Relaxed surfaces of SiZn2Ir3 (P-3m1)

Miller indices refer to the conventional cell with roughly a = 4.2 Å, c = 5.2 Å. A slab's termination, or an adsorbate's site, needn't be the most stable one. Unless it was free, the lattice is the bulk crystal's, which may come from another functional.

A (10-12) slab (15 Ir, 5 Si and 10 Zn atoms), relaxed in r2SCAN:
30
Lattice="4.199 0 0 0 8.931 0 0 0 22.903" pbc="T T F"
Zn 2.099 3.008 6.861
Zn 2.099 0.109 7.063
Si 2.099 5.953 7.312
Ir 0 7.341 7.277
Ir 0 1.644 7.394
Ir 0 4.513 7.366
Zn 0 8.923 9.248
Si 0 3.01 9.348
Ir 2.099 4.399 9.31
Ir 2.099 1.541 9.446
Zn 0 6.029 9.429
Ir 2.099 7.533 9.361
Ir 0 1.479 11.398
Zn 2.099 5.968 11.355
Si 2.099 0.047 11.451
Zn 2.099 3.058 11.548
Ir 0 4.513 11.451
Ir 0 7.547 11.505
Ir 2.099 1.492 13.542
Zn 0 2.996 13.474
Ir 2.099 7.485 13.457
Ir 2.099 4.626 13.593
Si 0 6.016 13.555
Zn 0 0.103 13.655
Ir 0 4.513 15.537
Ir 0 7.381 15.509
Ir 0 1.684 15.626
Si 2.099 3.072 15.591
Zn 2.099 8.916 15.84
Zn 2.099 6.017 16.042

A (11-20) slab (15 Ir, 5 Si and 10 Zn atoms), relaxed in r2SCAN:
30
Lattice="5.1835 0 0 0 7.2729 0 0 0 22.718" pbc="T T F"
Zn 3.312 2.466 6.865
Zn 1.872 4.807 6.865
Ir 2.592 0 7.211
Si 0 0 7.275
Ir 0.707 2.396 7.288
Ir 4.477 4.877 7.288
Ir 2.592 3.636 9.209
Zn 1.812 1.22 9.26
Ir 4.371 1.203 9.337
Si 0 3.636 9.25
Ir 0.812 6.07 9.337
Zn 3.372 6.053 9.26
Si 0 0 11.359
Ir 2.592 0 11.359
Ir 0.769 2.432 11.359
Zn 3.328 2.465 11.359
Zn 1.855 4.808 11.359
Ir 4.415 4.841 11.359
Ir 4.371 1.203 13.381
Ir 0.812 6.07 13.381
Zn 1.812 1.22 13.458
Si 0 3.636 13.468
Ir 2.592 3.636 13.509
Zn 3.372 6.053 13.458
Si 0 0 15.443
Ir 0.707 2.396 15.43
Ir 4.477 4.877 15.43
Ir 2.592 0 15.507
Zn 3.312 2.466 15.853
Zn 1.872 4.807 15.853

A (10-13) slab (21 Ir, 7 Si and 14 Zn atoms), relaxed in r2SCAN with the first 16 atoms held:
42
Lattice="4.199 0 0 2.0995 12.0782 0 0 0 24.8289" pbc="T T F"
Si 2.099 7.734 10.464
Ir 4.199 9.163 10.647
Zn 2.099 10.702 11.062
Ir 2.099 0.052 11.244
Zn 4.199 1.481 11.426
Ir 2.099 3.02 11.842
Si 4.199 4.449 12.025
Ir 2.099 5.878 12.207
Zn 4.199 7.417 12.623
Ir 2.099 8.846 12.805
Zn 4.199 10.274 12.987
Ir 2.099 11.814 13.403
Si 2.099 1.165 13.585
Ir 4.199 2.593 13.768
Zn 2.099 4.133 14.184
Ir 4.199 5.561 14.366
Ir 2.099 0.899 7.298
Si 4.199 2.18 7.471
Ir 2.102 3.641 7.671
Zn 4.201 5.285 7.718
Zn 4.2 8.159 8.038
Ir 2.1 6.726 8.301
Ir 2.1 9.568 8.77
Si 4.199 11.047 8.84
Ir 4.199 0.285 9.102
Zn 2.1 1.914 9.559
Ir 4.2 3.41 9.725
Zn 2.1 4.799 9.878
Ir 4.199 6.298 10.299
Zn 2.099 6.994 14.518
Ir 4.197 8.569 14.936
Si 2.098 9.946 15.087
Ir 4.198 11.431 15.269
Ir 2.099 2.26 15.81
Zn 4.199 0.93 16.009
Zn 4.199 3.684 16.43
Ir 2.099 5.28 16.42
Si 4.197 6.666 16.658
Ir 2.097 8.036 16.817
Ir 2.098 10.815 17.245
Zn 2.098 0.232 17.648
Zn 4.197 9.397 17.59

A (10-10) slab (24 Ir, 8 Si and 16 Zn atoms), relaxed in r2SCAN:
48
Lattice="5.1835 0 0 0 8.398 0 0 0 28.8658" pbc="T T F"
Ir 2.509 0 7.426
Si 0.11 0 7.47
Zn 1.845 2.325 8.135
Zn 1.845 6.073 8.135
Ir 4.48 2.003 8.515
Ir 4.48 6.395 8.515
Zn 3.313 4.199 9.233
Ir 0.719 4.199 9.565
Zn 3.439 0 9.702
Ir 0.887 0 9.764
Si 0.02 2.104 10.821
Ir 2.573 2.132 10.762
Si 0.02 6.294 10.821
Ir 2.573 6.266 10.762
Zn 1.777 4.199 11.94
Ir 4.36 4.199 11.991
Zn 1.886 0 12.085
Ir 4.449 0 12.082
Ir 0.782 2.126 13.235
Zn 3.36 2.091 13.194
Ir 0.782 6.272 13.235
Zn 3.36 6.307 13.194
Ir 2.568 4.199 14.378
Si 5.138 4.199 14.39
Si 0.046 0 14.475
Ir 2.616 0 14.488
Ir 4.402 2.073 15.63
Ir 4.402 6.325 15.63
Zn 1.823 2.108 15.671
Zn 1.823 6.29 15.671
Ir 0.735 4.199 16.784
Zn 3.297 4.199 16.78
Ir 0.824 0 16.875
Zn 3.407 0 16.926
Si 5.163 2.095 18.044
Si 5.163 6.303 18.044
Ir 2.61 2.067 18.104
Ir 2.61 6.331 18.104
Ir 4.296 4.199 19.102
Zn 1.745 4.199 19.164
Ir 4.464 0 19.301
Zn 1.87 0 19.633
Ir 0.703 2.196 20.351
Ir 0.703 6.202 20.351
Zn 3.338 1.874 20.73
Zn 3.338 6.524 20.73
Ir 2.675 4.199 21.44
Si 5.074 4.199 21.396
